Relaxed surfaces of Co4Ni3B3 (P63mc)

Miller indices refer to the conventional cell with roughly a = 6.9 Å, c = 4.3 Å. A slab's termination, or an adsorbate's site, needn't be the most stable one. Unless it was free, the lattice is the bulk crystal's, which may come from another functional.

A (10-10) slab (12 B, 16 Co and 12 Ni atoms, net moment 0.5 μB), relaxed in r2SCAN:
40
Lattice="4.2904 0 0 0 6.9423 0 0 0 25.0348" pbc="T T F"
Ni 4.184 3.471 7.123
Co 3.01 1.306 7.366
Co 3.01 5.636 7.366
B 1.011 1.895 7.504
B 1.011 5.047 7.504
Co 0.906 0 8.045
Co 2.062 3.471 8.251
B 3.29 0 8.807
Ni 0.007 2.183 9.274
Ni 0.007 4.759 9.274
Ni 2.149 1.331 9.813
Ni 2.149 5.611 9.813
B 1.27 3.471 10.148
Co 0.016 0 10.523
Co 3.025 3.471 11.082
B 3.326 1.503 11.399
B 3.326 5.439 11.399
Co 0.886 2.204 11.763
Co 0.886 4.738 11.763
Ni 2.154 0 12.016
Ni 0.009 0 13.019
Co 3.031 2.204 13.272
Co 3.031 4.738 13.272
B 1.181 1.503 13.636
B 1.181 5.439 13.636
Co 0.88 3.471 13.953
Co 2.161 0 14.511
B 3.415 3.471 14.887
Ni 0.004 1.331 15.221
Ni 0.004 5.611 15.221
Ni 2.153 2.183 15.761
Ni 2.153 4.759 15.761
B 1.145 0 16.228
Co 4.207 3.471 16.784
Co 3.051 0 16.99
B 3.157 1.895 17.53
B 3.157 5.047 17.53
Co 0.865 1.306 17.669
Co 0.865 5.636 17.669
Ni 2.039 3.471 17.912

A (11-20) slab (24 B, 32 Co and 24 Ni atoms, net moment 1.7 μB), relaxed in r2SCAN with the first 28 atoms held:
80
Lattice="4.2904 0 0 0 12.0493 0 0 0 26.6242" pbc="T T F"
B 3.286 1.141 10.708
B 1.14 10.908 10.708
B 1.14 4.884 11.165
B 3.286 7.166 11.165
Co 0.865 0.742 11.391
Ni 4.279 3.273 11.378
Ni 2.134 8.776 11.378
Co 3.01 11.307 11.391
Co 2.998 1.465 12.672
B 1.159 2.291 12.672
Co 2.14 4.035 12.672
Ni 4.27 5.507 12.672
Ni 2.124 6.542 12.672
Co 4.286 8.014 12.672
B 3.304 9.758 12.672
Co 0.853 10.585 12.672
Co 0.865 0.742 13.952
Ni 4.279 3.273 13.966
Ni 2.134 8.776 13.966
Co 3.01 11.307 13.952
B 1.14 4.884 14.179
B 3.286 7.166 14.179
B 3.286 1.141 14.636
B 1.14 10.908 14.636
Ni 2.134 2.752 14.849
Ni 4.279 9.298 14.849
Co 3.01 5.283 14.863
Co 0.865 6.767 14.863
Co 0.801 0.782 7.232
Ni 4.208 3.266 7.168
Ni 2.063 8.783 7.168
Co 2.946 11.267 7.232
B 1.192 4.717 7.29
B 3.337 7.333 7.29
B 3.071 1.229 7.404
B 0.926 10.82 7.404
Ni 2.072 2.852 7.904
Co 3.021 5.351 7.871
Co 0.876 6.698 7.871
Ni 4.217 9.197 7.904
Ni 2.146 0.554 9.205
Co 4.254 1.955 9.174
B 3.299 3.758 9.177
Co 0.823 4.571 9.215
Co 2.968 7.479 9.215
B 1.154 8.292 9.177
Co 2.109 10.095 9.174
Ni 0.001 11.495 9.205
Ni 2.135 2.767 10.483
Co 3.008 5.285 10.477
Co 0.863 6.764 10.477
Ni 4.28 9.282 10.483
Co 0.006 1.986 16.147
B 3.32 3.725 16.12
Co 0.85 4.565 16.146
Co 2.995 7.484 16.146
B 1.175 8.325 16.12
Co 2.151 10.064 16.147
Ni 2.138 0.517 16.155
Ni 4.283 11.532 16.155
Ni 2.141 2.768 17.415
Co 3.001 5.262 17.393
Co 0.856 6.788 17.393
Ni 4.286 9.281 17.415
B 3.32 1.129 17.648
B 1.174 10.92 17.648
B 1.134 4.898 18.132
B 3.28 7.151 18.132
Co 0.901 0.766 18.371
Ni 4.28 3.273 18.4
Ni 2.135 8.776 18.4
Co 3.046 11.283 18.371
B 1.217 2.302 19.543
Ni 4.21 5.536 19.502
Ni 2.064 6.514 19.502
B 3.362 9.747 19.543
Co 3.057 1.498 19.561
Co 2.174 4.056 19.56
Co 0.029 7.993 19.56
Co 0.912 10.551 19.561
